Relaxed surfaces of Mn2AsTe (P-6m2)

Miller indices refer to the conventional cell with roughly a = 4.0 Å, c = 6.1 Å. A slab's termination, or an adsorbate's site, needn't be the most stable one. Unless it was free, the lattice is the bulk crystal's, which may come from another functional.

A (10-11) slab (16 As, 32 Mn and 16 Te atoms), relaxed in r2SCAN with the first 32 atoms held:
64
Lattice="7.8341 0 0 0 14.2022 0 0 0 24.9285" pbc="T T F"
As 3.916 4.345 10.138
As 7.833 4.345 10.138
As 1.96 11.446 10.138
As 5.877 11.446 10.138
Mn 1.963 2.584 10.451
Mn 5.88 2.584 10.451
Mn 3.912 9.685 10.451
Mn 7.83 9.685 10.451
Te 3.908 0.538 10.605
Te 7.825 0.538 10.605
Te 1.967 7.639 10.605
Te 5.884 7.639 10.605
Mn 1.963 5.023 11.792
Mn 5.88 5.023 11.792
Mn 3.912 12.124 11.792
Mn 7.83 12.124 11.792
As 1.96 2.696 13.136
As 5.877 2.696 13.136
As 3.916 9.797 13.136
As 7.833 9.797 13.136
Mn 3.912 0.936 13.449
Mn 7.83 0.936 13.449
Mn 1.963 8.037 13.449
Mn 5.88 8.037 13.449
Te 3.908 5.99 13.603
Te 7.825 5.99 13.603
Te 1.967 13.091 13.603
Te 5.884 13.091 13.603
Mn 3.912 3.375 14.79
Mn 7.83 3.375 14.79
Mn 1.963 10.476 14.79
Mn 5.88 10.476 14.79
As 1.883 5.696 7.261
As 5.8 5.696 7.261
As 0.076 12.797 7.261
As 3.993 12.797 7.261
Te 1.92 2.221 7.456
Te 5.837 2.221 7.456
Te 0.039 9.322 7.456
Te 3.956 9.322 7.456
Mn 3.883 4.056 7.679
Mn 7.8 4.056 7.679
Mn 1.992 11.157 7.679
Mn 5.909 11.157 7.679
Mn 3.874 6.662 8.742
Mn 7.791 6.662 8.742
Mn 2.002 13.763 8.742
Mn 5.919 13.763 8.742
Mn 1.976 1.709 15.63
Mn 5.893 1.709 15.63
Mn 3.899 8.81 15.63
Mn 7.816 8.81 15.63
As 0.008 0.581 16.42
As 3.925 0.581 16.42
Mn 0.036 5.963 16.353
Mn 3.953 5.963 16.353
As 1.95 7.682 16.42
As 5.867 7.682 16.42
Mn 1.922 13.064 16.353
Mn 5.839 13.064 16.353
Te 2.028 4.062 16.929
Te 5.945 4.062 16.929
Te 3.848 11.163 16.929
Te 7.765 11.163 16.929

A (0001) slab (8 As, 16 Mn and 8 Te atoms), relaxed in r2SCAN:
32
Lattice="6.843 0 0 0 7.8341 0 0 0 26.7249" pbc="T T F"
Te 4.68 0.049 7.158
Te 4.68 3.966 7.158
Mn 3.687 2.011 8.758
Mn 3.687 5.928 8.758
Mn 6.603 3.848 9.024
Mn 6.603 7.765 9.024
As 2.237 0.04 9.849
As 2.237 3.957 9.849
As 5.732 1.94 10.498
As 5.732 5.857 10.498
Mn 3.196 2.047 11.467
Mn 3.196 5.964 11.467
Mn 0.116 3.911 11.724
Mn 0.116 7.828 11.724
Te 4.536 0.004 13.359
Te 1.115 1.954 13.366
Te 4.536 3.921 13.359
Te 1.115 5.871 13.366
Mn 3.537 1.965 15
Mn 3.537 5.882 15
Mn 6.617 3.829 15.258
Mn 6.617 7.746 15.258
As 2.311 0.018 16.227
As 2.311 3.935 16.227
As 5.659 1.918 16.876
As 5.659 5.835 16.876
Mn 3.182 2.028 17.701
Mn 3.182 5.945 17.701
Mn 0.265 3.865 17.967
Mn 0.265 7.782 17.967
Te 1.259 1.91 19.567
Te 1.259 5.827 19.567
